Relaxed point defects in In2Ga7AlAs10 (P1)

Each is one defect in a periodic cell, named by the atoms that it adds and removes. Nearby atoms may have rearranged, and its site needn't be the most stable one. Unless it was free, the lattice is the bulk crystal's, which may come from another functional.

One interstitial H atom (Al3As30Ga21HIn6, charge +1), relaxed in r2SCAN+rVV10:
61
Lattice="-6.9933 -6.6612 -0.0006 3.4971 -6.6596 -10.1035 3.4946 -6.6612 10.1057" pbc="T T T"
As -2.376 -14.009 -8.101
Ga 2.274 -6.662 -8.007
Ga -1.165 -13.31 -6.094
Ga 1.14 -9.97 -6.033
As 1.108 -7.511 -6.031
As -1.127 -10.864 -5.939
As -2.464 -14.238 -4.242
As -2.411 -7.49 -4.171
Ga 2.31 -13.324 -4.116
As 2.322 -10.87 -4.086
As -4.666 -10.836 -4.063
Ga 4.621 -10.039 -4.062
Ga -2.396 -9.927 -4.091
Ga 2.279 -6.634 -4.072
Ga 1.234 -16.678 -2.084
Ga 1.269 -9.964 -2.087
Ga 1.189 -3.287 -2.085
As -1.163 -17.315 -1.995
As 1.374 -14.221 -2.042
In -1.182 -13.996 -2.024
H -1.255 -11.93 -2.006
As -1.17 -10.4 -1.998
As -5.71 -7.506 -2.043
As 1.272 -7.519 -2.039
In -1.194 -6.616 -2.017
As -1.154 -4.002 -1.994
As 2.372 -17.529 -0.116
As -4.637 -10.852 -0.139
As 2.344 -10.884 -0.116
Al 2.326 -13.32 0.021
Al -4.677 -6.645 -0.005
Al 2.299 -6.63 -0.015
Ga -2.355 -3.306 0.016
As 4.6 -14.182 0.138
Ga 4.611 -10.024 0.058
Ga -2.402 -9.925 0.085
As -2.402 -7.493 0.143
As -2.451 -14.229 0.206
In 1.151 -16.639 2.021
As 1.118 -14.02 2.009
As -1.304 -10.863 2.043
In 1.148 -9.948 2.025
As 1.112 -7.334 1.999
As -1.314 -4.185 2.045
In 1.149 -3.307 2.02
Ga -1.209 -13.31 2.101
As 5.69 -10.879 2.06
Ga -1.228 -6.632 2.097
Ga 2.315 -13.292 4.016
Ga 2.322 -6.665 4.018
As -2.379 -14.185 4.065
As -4.614 -10.884 4.144
Ga -2.347 -9.996 4.075
Ga 4.64 -9.985 4.075
As -2.383 -7.534 4.058
As 2.364 -10.848 4.162
As 1.091 -7.526 5.941
Ga -1.199 -13.31 6.016
As -1.15 -10.855 6.022
Ga 1.145 -9.977 6.089
In 2.31 -6.643 8.086

One interstitial H atom (Al3As30Ga21HIn6, charge -1), loosely relaxed in r2SCAN+rVV10:
61
Lattice="-6.9933 -6.6612 -0.0006 3.4971 -6.6596 -10.1035 3.4946 -6.6612 10.1057" pbc="T T T"
As -2.362 -14.092 -7.97
Ga 2.324 -6.675 -7.973
Ga -1.144 -13.337 -6.009
Ga 1.189 -10.001 -6.021
As 1.126 -7.54 -6.013
As -1.086 -10.882 -5.939
As -2.378 -7.537 -4.152
As -2.39 -14.185 -4.101
Ga 2.362 -13.323 -4.073
As -4.6 -10.886 -4.084
As 2.384 -10.852 -4.057
Ga 2.309 -6.684 -4.056
Ga -2.306 -9.991 -4.023
Ga 4.686 -9.975 -4.016
Ga 1.245 -16.612 -2.053
Ga 1.227 -9.988 -2.07
As -5.662 -7.624 -2.118
Ga 1.241 -3.385 -2.107
As -1.106 -17.334 -2.015
As 1.309 -14.162 -2.029
In -1.161 -13.288 -1.97
As -1.136 -10.663 -1.968
As 1.256 -7.535 -2.009
As -1.107 -4.055 -1.999
In -1.245 -6.683 -1.925
H 0.29 -19.147 -0.094
As 2.477 -17.453 -0.127
As -4.588 -10.9 -0.133
As 2.417 -10.872 -0.119
Al 2.366 -13.321 0.011
Ga 4.706 -10.007 0.017
Ga -2.358 -9.886 0.03
Al 2.338 -6.679 0.011
Al -5.178 -6.47 -0.006
Ga -2.255 -3.289 0.018
As -2.38 -14.217 0.152
As 4.642 -14.183 0.168
As -2.639 -7.456 0.155
In 1.208 -16.627 2.004
As 1.141 -13.999 2.019
As -1.291 -10.847 2.032
In 1.185 -9.981 2.026
As 1.094 -7.358 2.01
Ga -1.288 -6.686 2.035
In 1.202 -3.373 2.038
As -1.247 -17.544 2.051
Ga -1.21 -13.305 2.085
As -1.27 -4.222 2.051
Ga 2.342 -13.314 4.047
As -2.365 -14.186 4.053
Ga -2.295 -10.006 4.101
Ga 4.701 -9.994 4.068
As -2.348 -7.537 4.094
Ga 2.308 -6.685 4.05
As -4.573 -10.894 4.186
As 2.413 -10.86 4.174
Ga -1.159 -13.34 6.003
As 1.136 -7.53 6.009
As -1.112 -10.868 6.062
Ga 1.183 -9.979 6.099
In 2.435 -6.627 8.178

One interstitial H atom (Al3As30Ga21HIn6, atomic moments summing to 0.5 μB), loosely relaxed in r2SCAN+rVV10:
61
Lattice="-6.9933 -6.6612 -0.0006 3.4971 -6.6596 -10.1035 3.4946 -6.6612 10.1057" pbc="T T T"
As -2.379 -14.023 -8.094
Ga 2.273 -6.659 -8.013
Ga -1.167 -13.323 -6.085
As -1.117 -10.871 -6.014
Ga 1.15 -9.982 -6.026
As 1.12 -7.521 -6.027
As -2.402 -14.219 -4.184
Ga -2.383 -9.98 -4.151
As -2.404 -7.54 -4.173
Ga 2.329 -13.339 -4.078
As -4.656 -10.862 -4.069
As 2.431 -10.877 -4.139
Ga 4.701 -10.002 -4.064
Ga 2.322 -6.667 -4.073
As -0.922 -10.831 -2.426
Ga 1.343 -9.988 -2.176
Ga 1.212 -16.66 -2.064
In -1.15 -13.393 -2.055
Ga 1.198 -3.31 -2.085
As -1.145 -17.343 -2.006
As 1.318 -14.219 -2.036
As -5.704 -7.53 -2.03
As 1.306 -7.548 -2.033
In -1.18 -6.722 -2.001
As -1.135 -4.074 -2
H -1.515 -10.329 -0.952
As 2.368 -10.877 -0.151
As 2.373 -17.524 -0.133
As -4.658 -10.873 -0.121
Al 2.338 -13.329 -0.008
Ga 4.637 -9.97 0.004
Al 2.335 -6.654 0
Al -4.689 -6.634 0.007
Ga -2.342 -3.338 -0.002
As -2.382 -14.172 0.128
As 4.607 -14.21 0.136
As -2.425 -7.484 0.19
Ga -2.506 -9.894 0.343
In 1.155 -16.631 1.98
As 1.123 -14.008 1.997
As 5.682 -10.863 2.03
In 1.157 -9.962 1.997
As 1.122 -7.346 2.004
As -1.326 -4.193 2.048
In 1.133 -3.324 2.034
Ga -1.222 -13.319 2.101
Ga -1.225 -6.638 2.121
As -1.287 -10.871 2.164
Ga 2.32 -13.315 4.016
Ga 2.333 -6.671 4.028
As -2.368 -14.2 4.073
As -4.577 -10.884 4.138
As 2.369 -10.865 4.144
Ga 4.648 -10.004 4.072
As -2.372 -7.54 4.084
Ga -2.313 -10.007 4.163
As 1.108 -7.555 5.946
Ga -1.183 -13.331 6.034
As -1.131 -10.873 6.094
Ga 1.165 -10.009 6.091
In 2.316 -6.648 8.09
